Relaxed structures: P-3m1 CaZn2As2(10-11) on F-43m InP(110)

3 cells of CaZn2As2(10-11) on 4 of InP(110), with [2-1-1-3] along [1-10]; the film is strained by +5.0% and −3.9% in the plane and +0.0% along its normal. The learned potential PET-MAD placed the film on the substrate, for up to three pairs of terminations. DFT then relaxed up to 6 Å on each side of the interface, with the rest of the substrate held and the rest of the film rigid, and the same atoms of each slab alone.

The interface (42 As, 21 Ca, 44 In, 44 P and 42 Zn atoms), relaxed in r2SCAN+rVV10:
193
Lattice="-8.3241 0 0 -4.162 -11.772 0 0 0 57.6" pbc="T T F"
P -10.407 -7.537 7.061
P -6.245 -7.537 7.061
P -6.245 -1.651 7.061
P -2.083 -1.651 7.061
In -8.327 -6.304 7.722
In -4.165 -6.304 7.722
In -8.327 -0.418 7.722
In -4.165 -0.418 7.722
In -10.403 -8.842 9.282
In -6.241 -8.842 9.282
In -6.24 -2.956 9.282
In -2.079 -2.956 9.282
P -8.322 -10.306 9.382
P -4.16 -10.306 9.382
P -8.322 -4.42 9.382
P -4.16 -4.42 9.382
P -10.404 -7.389 11.415
P -6.242 -7.389 11.415
P -6.242 -1.503 11.415
P -2.08 -1.503 11.415
In -8.322 -5.907 11.476
In -4.16 -5.907 11.476
In -8.322 -0.021 11.476
In -4.16 -0.021 11.476
P -8.324 -10.3 13.522
P -4.162 -10.3 13.522
In -10.405 -8.829 13.522
In -6.243 -8.829 13.522
P -8.324 -4.415 13.522
P -4.162 -4.415 13.522
In -6.243 -2.943 13.522
In -2.081 -2.943 13.522
P -10.405 -7.358 15.603
P -6.243 -7.358 15.603
In -8.324 -5.886 15.603
In -4.162 -5.886 15.603
P -6.243 -1.472 15.603
P -2.081 -1.472 15.603
In -4.162 0 15.603
In 0 0 15.603
P -8.324 -10.3 17.684
P -4.162 -10.3 17.684
In -10.405 -8.829 17.684
In -6.243 -8.829 17.684
P -8.324 -4.415 17.684
P -4.162 -4.415 17.684
In -6.243 -2.943 17.684
In -2.081 -2.943 17.684
P -10.405 -7.358 19.765
P -6.243 -7.358 19.765
In -8.324 -5.886 19.765
In -4.162 -5.886 19.765
P -6.243 -1.472 19.765
P -2.081 -1.472 19.765
In -4.162 0 19.765
In 0 0 19.765
P -8.324 -10.3 21.846
P -4.162 -10.3 21.846
In -10.405 -8.829 21.846
In -6.243 -8.829 21.846
P -8.324 -4.415 21.846
P -4.162 -4.415 21.846
In -6.243 -2.943 21.846
In -2.081 -2.943 21.846
In -4.181 -11.759 23.895
P -6.218 -7.388 23.942
In -8.303 -5.91 23.941
In -4.124 -5.922 23.916
P -6.275 -1.462 23.914
P -2.116 -1.401 23.869
In -8.373 -11.729 23.968
P -10.375 -7.404 23.952
P -4.077 -4.314 25.899
In -6.237 -3.028 25.929
In -1.998 -2.846 25.929
P -4.208 -10.308 26.006
P -8.365 -4.425 26.022
P -8.368 -10.319 26.127
In -10.472 -8.815 26.096
In -6.321 -8.831 26.07
In -8.128 -0.412 27.642
P -6.397 -7.146 27.926
In -4.277 -5.804 27.91
In -8.661 -6.044 28.021
P -6.018 -1.651 28.043
In -3.912 -0.262 28.024
P -10.702 -7.47 28.209
P -1.848 -1.718 28.224
Zn -5.75 -2.67 30.15
Zn -6.669 -6.729 30.299
Zn -8.269 -10.484 30.599
As -4.872 -4.936 30.575
Ca -2.124 -3.453 30.82
As -6.331 -9.031 30.937
Ca -3.568 -7.582 30.913
As -3.77 -1.074 30.937
As -8.997 -6.009 31.017
Ca -5.078 -11.537 31.138
As -10.573 -10.077 31.175
As -7.809 -2.184 31.38
Zn -8.719 -8.345 31.977
Zn -7.371 -4.467 32.047
Zn -6.005 -0.583 32.099
Zn -4.495 -5.052 33.158
Zn -5.935 -9.011 33.35
Zn -3.187 -1.101 33.383
As -4.056 -7.363 33.941
As -2.688 -3.447 33.919
As -5.447 -11.323 34.036
Ca -10.984 -9.902 34.191
Ca -9.612 -5.975 34.181
Ca -8.214 -2.091 34.262
As -8.234 -8.51 34.445
As -6.754 -4.646 34.418
As -5.452 -0.683 34.524
Zn -7.731 -10.876 35.164
Zn -6.344 -6.952 35.164
Zn -4.957 -3.028 35.164
Zn -5.054 -11.399 36.446
Zn -3.667 -7.475 36.446
Zn -2.279 -3.551 36.446
As -11.501 -9.785 37.158
As -10.114 -5.861 37.158
As -8.726 -1.937 37.158
Ca -8.715 -8.399 37.398
Ca -7.328 -4.475 37.398
Ca -5.941 -0.551 37.398
As -7.311 -10.936 37.637
As -5.924 -7.012 37.637
As -4.537 -3.088 37.637
Zn -5.442 -9.324 38.349
Zn -4.055 -5.4 38.349
Zn -2.668 -1.476 38.349
Zn -11.089 -9.847 39.631
Zn -9.702 -5.923 39.631
Zn -8.315 -1.999 39.631
As -9.212 -8.233 40.343
As -7.825 -4.309 40.343
As -6.437 -0.386 40.343
Ca -7.814 -10.772 40.583
Ca -6.426 -6.848 40.583
Ca -5.039 -2.924 40.583
As -5.022 -9.384 40.822
As -3.635 -5.46 40.822
As -2.248 -1.536 40.822
Zn -4.541 -11.696 41.534
Zn -3.154 -7.772 41.534
Zn -1.766 -3.848 41.534
Zn -8.8 -8.295 42.816
Zn -7.413 -4.371 42.816
Zn -6.026 -0.447 42.816
As -8.31 -10.606 43.528
As -6.923 -6.682 43.528
As -5.536 -2.758 43.528
Ca -5.525 -9.22 43.768
Ca -4.138 -5.296 43.768
Ca -2.75 -1.372 43.768
As -12.445 -11.757 44.007
As -11.058 -7.832 44.007
As -9.67 -3.909 44.007
Zn -10.576 -10.144 44.719
Zn -9.189 -6.22 44.719
Zn -7.801 -2.296 44.719
Zn -7.899 -10.668 46.001
Zn -6.511 -6.744 46.001
Zn -5.124 -2.82 46.001
As -6.041 -9.086 46.665
As -4.654 -5.162 46.665
As -3.266 -1.238 46.665
Ca -4.647 -11.645 46.951
Ca -3.26 -7.721 46.951
Ca -1.872 -3.797 46.951
As -10.16 -10.261 47.192
As -8.773 -6.337 47.192
As -7.386 -2.413 47.192
Zn -8.283 -8.656 47.94
Zn -6.895 -4.732 47.94
Zn -5.508 -0.808 47.94
Zn -5.503 -9.275 49.062
Zn -4.116 -5.351 49.062
Zn -2.728 -1.427 49.062
As -5.123 -11.54 49.969
As -3.736 -7.616 49.969
As -2.349 -3.692 49.969
Ca -10.685 -10.124 50.096
Ca -9.298 -6.2 50.096
Ca -7.911 -2.276 50.096
As -7.922 -8.715 50.435
As -6.535 -4.791 50.435
As -5.147 -0.867 50.435
Zn -7.418 -11.055 50.549
Zn -6.03 -7.131 50.549
Zn -4.643 -3.207 50.549

The strained slab of P-3m1 CaZn2As2(10-11) alone (42 As, 21 Ca and 42 Zn atoms), relaxed in r2SCAN+rVV10:
105
Lattice="-8.3241 0 0 -4.162 -11.772 0 0 0 33.6" pbc="T T F"
Zn -8.208 -10.492 6.849
Zn -6.821 -6.569 6.85
Zn -5.434 -2.645 6.849
As -6.314 -8.908 6.937
As -4.926 -4.984 6.937
As -3.54 -1.06 6.938
Ca -4.97 -11.423 7.305
Ca -3.583 -7.5 7.304
Ca -2.196 -3.575 7.304
As -10.512 -10 7.39
As -9.125 -6.076 7.39
As -7.738 -2.152 7.39
Zn -8.779 -8.345 8.301
Zn -7.392 -4.421 8.301
Zn -6.001 -0.497 8.3
Zn -5.954 -8.96 9.434
Zn -4.567 -5.036 9.434
Zn -3.179 -1.112 9.435
As -5.466 -11.281 10.196
As -4.079 -7.357 10.196
As -2.692 -3.433 10.196
Ca -10.989 -9.896 10.433
Ca -9.602 -5.972 10.433
Ca -8.214 -2.047 10.433
As -8.199 -8.531 10.696
As -6.812 -4.607 10.696
As -5.424 -0.683 10.696
Zn -7.734 -10.874 11.382
Zn -6.346 -6.95 11.382
Zn -4.959 -3.026 11.382
Zn -5.056 -11.397 12.664
Zn -3.669 -7.473 12.664
Zn -2.282 -3.549 12.664
As -11.503 -9.784 13.376
As -10.116 -5.86 13.376
As -8.729 -1.936 13.376
Ca -8.718 -8.398 13.616
Ca -7.33 -4.474 13.616
Ca -5.943 -0.55 13.616
As -7.314 -10.934 13.854
As -5.926 -7.01 13.854
As -4.539 -3.086 13.854
Zn -5.445 -9.322 14.567
Zn -4.057 -5.398 14.567
Zn -2.67 -1.474 14.567
Zn -11.091 -9.845 15.849
Zn -9.704 -5.922 15.849
Zn -8.317 -1.997 15.849
As -9.214 -8.232 16.561
As -7.827 -4.308 16.561
As -6.44 -0.384 16.561
Ca -7.816 -10.77 16.801
Ca -6.429 -6.846 16.801
Ca -5.041 -2.922 16.801
As -5.024 -9.383 17.04
As -3.637 -5.459 17.04
As -2.25 -1.535 17.04
Zn -4.543 -11.694 17.752
Zn -3.156 -7.77 17.752
Zn -1.768 -3.846 17.752
Zn -8.802 -8.294 19.034
Zn -7.415 -4.37 19.034
Zn -6.028 -0.446 19.034
As -8.313 -10.604 19.746
As -6.925 -6.68 19.746
As -5.538 -2.756 19.746
Ca -5.527 -9.218 19.986
Ca -4.14 -5.294 19.986
Ca -2.752 -1.37 19.986
As -12.447 -11.755 20.225
As -11.06 -7.831 20.225
As -9.672 -3.907 20.225
Zn -10.578 -10.143 20.937
Zn -9.191 -6.219 20.937
Zn -7.803 -2.295 20.937
Zn -7.901 -10.666 22.219
Zn -6.513 -6.742 22.219
Zn -5.126 -2.818 22.219
As -6.043 -9.085 22.883
As -4.656 -5.161 22.883
As -3.268 -1.237 22.883
Ca -4.649 -11.643 23.169
Ca -3.262 -7.719 23.169
Ca -1.874 -3.795 23.169
As -10.163 -10.259 23.409
As -8.775 -6.335 23.409
As -7.388 -2.411 23.409
Zn -8.285 -8.654 24.158
Zn -6.897 -4.73 24.158
Zn -5.51 -0.806 24.158
Zn -5.505 -9.273 25.28
Zn -4.118 -5.349 25.28
Zn -2.731 -1.425 25.28
As -5.126 -11.539 26.187
As -3.738 -7.614 26.187
As -2.351 -3.691 26.187
Ca -10.688 -10.122 26.314
Ca -9.3 -6.198 26.314
Ca -7.913 -2.274 26.314
As -7.924 -8.713 26.653
As -6.537 -4.789 26.653
As -5.149 -0.865 26.653
Zn -7.42 -11.054 26.767
Zn -6.033 -7.13 26.767
Zn -4.645 -3.205 26.767
